Relaxed crystal structures

RhGa3 (P42/mnm), relaxed in r2SCAN+D4:
{"group": "P4_2/mnm", "cell": {"a": 6.465, "c": 6.521}, "sites": [["Rh", "4f", 0.3413, 0.3413, 0], ["Ga", "4c", 0, 0.5, 0], ["Ga", "8j", 0.1422, 0.1422, 0.2463]]}

Y3Rh (Pnma), relaxed in r2SCAN+D4:
{"group": "Pnma", "cell": {"a": 7.135, "b": 9.551, "c": 6.336}, "sites": [["Rh", "4c", 0.8809, 0.25, 0.444], ["Y", "4c", 0.0384, 0.25, 0.8606], ["Y", "8d", 0.1728, 0.0647, 0.3255]]}

Li3Rh (P6/mmm), relaxed in r2SCAN+D4:
{"group": "P6/mmm", "cell": {"a": 5.035, "c": 2.519}, "sites": [["Rh", "1a", 0, 0, 0], ["Li", "3g", 0.5, 0, 0.5]]}

Li3Rh (P-3m1), relaxed in r2SCAN+D4:
{"group": "P-3m1", "cell": {"a": 8.641, "c": 2.567}, "sites": [["Li", "3e", 0.5, 0, 0], ["Li", "6i", 0.1666, 0.8334, 0.2113], ["Rh", "1b", 0, 0, 0.5], ["Rh", "2d", "1/3", "2/3", 0.6083]]}

RhGa3 (Cmcm), relaxed in r2SCAN+D4:
{"group": "Cmcm", "cell": {"a": 7.698, "b": 6.323, "c": 4.955}, "sites": [["Rh", "4c", 0, 0.8398, 0.25], ["Ga", "4b", 0, 0.5, 0], ["Ga", "8g", 0.1834, 0.1724, 0.25]]}

RhTe3 (C2/m), relaxed in r2SCAN+D4:
{"group": "C2/m", "cell": {"a": 12.602, "b": 3.991, "c": 8.781, "beta": 90.73}, "sites": [["Rh", "4i", 0.3301, 0, 0.1622], ["Te", "4i", 0.6924, 0, 0.1352], ["Te", "4i", 0.9695, 0, 0.1608], ["Te", "4i", 0.3321, 0, 0.4602]]}

RhSe3 (C2/m), relaxed in r2SCAN+D4:
{"group": "C2/m", "cell": {"a": 12.159, "b": 3.756, "c": 8.338, "beta": 79.59}, "sites": [["Rh", "4i", 0.3136, 0, 0.1493], ["Se", "4i", 0.6789, 0, 0.1484], ["Se", "4i", 0.9514, 0, 0.1382], ["Se", "4i", 0.3111, 0, 0.4407]]}

RhTe3 (Pnma), relaxed in r2SCAN+D4:
{"group": "Pnma", "cell": {"a": 11.088, "b": 3.669, "c": 10.99}, "sites": [["Rh", "4c", 0.8413, 0.25, 0.9906], ["Te", "4c", 0.0488, 0.25, 0.8752], ["Te", "4c", 0.2631, 0.25, 0.1447], ["Te", "4c", 0.6447, 0.25, 0.1287]]}

RhPo3 (Pnma), relaxed in r2SCAN+D4:
{"group": "Pnma", "cell": {"a": 10.532, "b": 3.885, "c": 11.532}, "sites": [["Rh", "4c", 0.8328, 0.25, 0.986], ["Po", "4c", 0.0616, 0.25, 0.8772], ["Po", "4c", 0.2628, 0.25, 0.1498], ["Po", "4c", 0.6162, 0.25, 0.1161]]}

RhTe3 (Pmma), relaxed in r2SCAN+D4:
{"group": "Pmma", "cell": {"a": 9, "b": 3.865, "c": 6.303}, "sites": [["Rh", "2a", 0, 0, 0], ["Te", "2e", 0.25, 0, 0.773], ["Te", "4j", 0.0913, 0.5, 0.2486]]}

RhTe3 (C2/m), relaxed in r2SCAN+D4:
{"group": "C2/m", "cell": {"a": 13.925, "b": 3.87, "c": 8.981, "beta": 117.4}, "sites": [["Rh", "2a", 0, 0, 0], ["Rh", "2c", 0, 0, 0.5], ["Te", "4i", 0.8854, 0, 0.1686], ["Te", "4i", 0.6267, 0, 0.1816], ["Te", "4i", 0.6275, 0, 0.501]]}

RhSe3 (C2/m), relaxed in r2SCAN+D4:
{"group": "C2/m", "cell": {"a": 13.541, "b": 3.548, "c": 8.114, "beta": 117.55}, "sites": [["Rh", "2a", 0, 0, 0], ["Rh", "2c", 0, 0, 0.5], ["Se", "4i", 0.8845, 0, 0.1611], ["Se", "4i", 0.6247, 0, 0.1968], ["Se", "4i", 0.6242, 0, 0.4951]]}

RhTe3 (C2/m), relaxed in r2SCAN+D4:
{"group": "C2/m", "cell": {"a": 23.215, "b": 3.931, "c": 9.502, "beta": 86.65}, "sites": [["Rh", "4i", 0.0647, 0, 0.7632], ["Rh", "4i", 0.6146, 0, 0.1669], ["Te", "4i", 0.5577, 0, 0.9434], ["Te", "4i", 0.5698, 0, 0.5755], ["Te", "4i", 0.1768, 0, 0.7817], ["Te", "4i", 0.0498, 0, 0.2812], ["Te", "4i", 0.1844, 0, 0.0756], ["Te", "4i", 0.6731, 0, 0.4044]]}

RhTe3 (C2/m), relaxed in LDA:
{"group": "C2/m", "cell": {"a": 13.229, "b": 3.844, "c": 8.949, "beta": 118.28}, "sites": [["Rh", "2a", 0, 0, 0], ["Rh", "2c", 0, 0, 0.5], ["Te", "4i", 0.8813, 0, 0.1674], ["Te", "4i", 0.6316, 0, 0.1825], ["Te", "4i", 0.6328, 0, 0.5053]]}

RhTe3 (Pnnm), relaxed in r2SCAN+D4:
{"group": "Pnnm", "cell": {"a": 5.383, "b": 6.471, "c": 11.864}, "sites": [["Rh", "4e", 0, 0, 0.3307], ["Te", "4g", 0.2107, 0.3658, 0], ["Te", "8h", 0.2103, 0.3707, 0.3369]]}

RhTe3 (Pnnm), relaxed in r2SCAN+D4:
{"group": "Pnnm", "cell": {"a": 5.389, "b": 19.722, "c": 3.976}, "sites": [["Rh", "4g", 0.9732, 0.1702, 0], ["Te", "4g", 0.1882, 0.0477, 0], ["Te", "4g", 0.1994, 0.3785, 0], ["Te", "4g", 0.7705, 0.2913, 0]]}
